Relaxed crystal structures

Ti3Ni3Sb4 (I-43d), relaxed in r2SCAN+rVV10:
{"group": "I-43d", "cell": {"a": 8.838}, "sites": [["Ti", "12a", 0.375, 0, 0.25], ["Ni", "12b", 0.875, 0, 0.25], ["Sb", "16c", 0.0821, 0.0821, 0.0821]]}

U3Os3Sb4 (I-42d), relaxed in r2SCAN+rVV10:
{"group": "I-42d", "cell": {"a": 9.641, "c": 9.572}, "sites": [["U", "4a", 0, 0, 0], ["U", "8d", 0.3861, 0.25, 0.125], ["Os", "4b", 0, 0, 0.5], ["Os", "8d", 0.8717, 0.25, 0.125], ["Sb", "16e", 0.0822, 0.169, 0.2891]]}

U3Os3Sb4 (I-43d), no spin, relaxed in r2SCAN+rVV10:
{"group": "I-43d", "cell": {"a": 9.504}, "sites": [["U", "12a", 0.375, 0, 0.25], ["Os", "12b", 0.875, 0, 0.25], ["Sb", "16c", 0.0869, 0.0869, 0.0869]]}

Pa3Ni3Sb4 (I-43d), no spin, relaxed in r2SCAN+rVV10:
{"group": "I-43d", "cell": {"a": 9.347}, "sites": [["Pa", "12a", 0.375, 0, 0.25], ["Ni", "12b", 0.875, 0, 0.25], ["Sb", "16c", 0.0835, 0.0835, 0.0835]]}

Pa3Rh3Sb4 (I-43d), relaxed in r2SCAN+rVV10:
{"group": "I-43d", "cell": {"a": 9.571}, "sites": [["Pa", "12a", 0.375, 0, 0.25], ["Rh", "12b", 0.875, 0, 0.25], ["Sb", "16c", 0.0859, 0.0859, 0.0859]]}

Hf3Ni3Sb4 (Cm), relaxed in r2SCAN+rVV10:
{"group": "Cm", "cell": {"a": 8.403, "b": 8.452, "c": 7.244, "beta": 125.5}, "sites": [["Hf", "2a", 0.5, 0, 0], ["Hf", "4b", 0.5017, 0.2332, 0.465], ["Sb", "4b", 0.2551, 0.2592, -0.0253], ["Sb", "2a", 0.2438, 0, 0.4626], ["Sb", "2a", 0.7813, 0, 0.5112], ["Ni", "2a", 0.8755, 0, 0.2384], ["Ni", "4b", 0.8788, 0.2603, 0.7233]]}

Hf3Ni3Sb4 (Amm2), relaxed in r2SCAN+rVV10:
{"group": "Amm2", "cell": {"a": 4.201, "b": 8.521, "c": 11.758}, "sites": [["Hf", "2a", 0, 0, 0.5], ["Hf", "4e", 0.5, 0.2365, 0.2452], ["Sb", "4e", 0.5, 0.2381, 0.001], ["Sb", "2a", 0, 0, 0.2373], ["Sb", "2a", 0, 0, 0.76], ["Ni", "2b", 0.5, 0, 0.6279], ["Ni", "4d", 0, 0.2579, 0.8714]]}

Hf3Ni4Sb4 (Amm2), relaxed in r2SCAN+rVV10:
{"group": "Amm2", "cell": {"a": 4.247, "b": 8.501, "c": 11.904}, "sites": [["Hf", "2a", 0, 0, 0.5], ["Hf", "4e", 0.5, 0.2475, 0.2506], ["Sb", "4e", 0.5, 0.2355, 0.0007], ["Sb", "2a", 0, 0, 0.2401], ["Sb", "2a", 0, 0, 0.7602], ["Ni", "2b", 0.5, 0, 0.6253], ["Ni", "2b", 0.5, 0, 0.133], ["Ni", "4d", 0, 0.26, 0.8725]]}

Hf3Ni3Sb4 (R3m), relaxed in r2SCAN+rVV10:
{"group": "R3m", "cell": {"a": 4.227, "c": 41.497}, "sites": [["Sb", "3a", 0, 0, 0], ["Sb", "3a", 0, 0, 0.7528], ["Sb", "3a", 0, 0, 0.5064], ["Sb", "3a", 0, 0, 0.2562], ["Hf", "3a", 0, 0, 0.3761], ["Hf", "3a", 0, 0, 0.1297], ["Hf", "3a", 0, 0, 0.8876], ["Ni", "3a", 0, 0, 0.6912], ["Ni", "3a", 0, 0, 0.4418], ["Ni", "3a", 0, 0, 0.1912]]}
